Relaxed crystal structures

BaSrZrO4 (Pbcm), relaxed in r2SCAN:
{"group": "Pbcm", "cell": {"a": 13.032, "b": 5.935, "c": 5.865}, "sites": [["Sr", "4d", 0.0997, 0.4806, 0.25], ["Ba", "4d", 0.395, 0.503, 0.25], ["Zr", "4d", 0.2395, -0.001, 0.25], ["O", "4d", 0.0816, 0.0548, 0.25], ["O", "4d", 0.4029, 0.9673, 0.25], ["O", "4c", 0.2517, 0.25, 0], ["O", "4c", 0.2259, 0.75, 0]]}

Th(PO4)F (Pnma), relaxed in r2SCAN:
{"group": "Pnma", "cell": {"a": 8.828, "b": 7.14, "c": 6.45}, "sites": [["Th", "4c", 0.9449, 0.25, 0.8546], ["P", "4c", 0.0967, 0.25, 0.3192], ["F", "4c", 0.208, 0.25, 0.8085], ["O", "4c", 0.2609, 0.25, 0.3877], ["O", "4c", 0.9889, 0.25, 0.5026], ["O", "8d", 0.063, 0.0805, 0.1736]]}

ThVO4F (Pnma), relaxed in r2SCAN:
{"group": "Pnma", "cell": {"a": 8.922, "b": 7.301, "c": 6.773}, "sites": [["Th", "4c", 0.9666, 0.25, 0.8603], ["V", "4c", 0.1073, 0.25, 0.318], ["F", "4c", 0.2238, 0.25, 0.7964], ["O", "4c", 0.2861, 0.25, 0.392], ["O", "4c", 0.9965, 0.25, 0.518], ["O", "8d", 0.0704, 0.0681, 0.1594]]}

ThNbO4F (Pnma), relaxed in r2SCAN:
{"group": "Pnma", "cell": {"a": 9.031, "b": 7.421, "c": 7.053}, "sites": [["Th", "4c", 0.9701, 0.25, 0.8581], ["Nb", "4c", 0.1105, 0.25, 0.3209], ["F", "4c", 0.2246, 0.25, 0.7914], ["O", "4c", 0.3034, 0.25, 0.3952], ["O", "4c", 0.9931, 0.25, 0.5321], ["O", "8d", 0.0763, 0.0598, 0.1538]]}

ThNbO4F (C2/c), relaxed in r2SCAN:
{"group": "C2/c", "cell": {"a": 9.164, "b": 6.659, "c": 7.985, "beta": 115.92}, "sites": [["Th", "4e", 0, 0.5215, 0.25], ["Nb", "4a", 0, 0, 0], ["F", "4e", 0, 0.9275, 0.25], ["O", "8f", 0.0059, 0.7081, 0.9738], ["O", "8f", 0.2305, 0.011, 0.1168]]}

ThVO4F (Cmce), relaxed in r2SCAN:
{"group": "Cmce", "cell": {"a": 7.322, "b": 9.516, "c": 13.085}, "sites": [["Th", "8f", 0, 0.1929, 0.0622], ["V", "8f", 0, 0.4066, 0.8587], ["F", "8f", 0, 0.9441, 0.0858], ["O", "8f", 0, 0.5827, 0.8694], ["O", "8f", 0, 0.3547, 0.7363], ["O", "16g", 0.1801, 0.3344, 0.9274]]}

ThVO4F (P21/c), relaxed in r2SCAN:
{"group": "P2_1/n", "cell": {"a": 5.179, "b": 12.352, "c": 6.835, "beta": 112.83}, "sites": [["Th", "4e", 0.1483, 0.9389, 0.2909], ["V", "4e", 0.4458, 0.8584, 0.8722], ["O", "4e", 0.356, 0.8496, 0.0797], ["O", "4e", 0.4818, 0.732, 0.7925], ["O", "4e", 0.1889, 0.9327, 0.671], ["O", "4e", 0.7637, 0.9306, 0.949], ["F", "4e", 0.3955, 0.0965, 0.4845]]}

Th(PO4)F (P21/c), relaxed in r2SCAN:
{"group": "P2_1/n", "cell": {"a": 4.84, "b": 12.189, "c": 6.696, "beta": 111.13}, "sites": [["Th", "4e", 0.1457, 0.928, 0.2909], ["P", "4e", 0.452, 0.8604, 0.8755], ["O", "4e", 0.3655, 0.852, 0.0716], ["O", "4e", 0.4969, 0.7467, 0.7976], ["O", "4e", 0.2155, 0.9247, 0.6932], ["O", "4e", 0.7503, 0.9258, 0.9384], ["F", "4e", 0.3646, 1.0914, 0.5029]]}
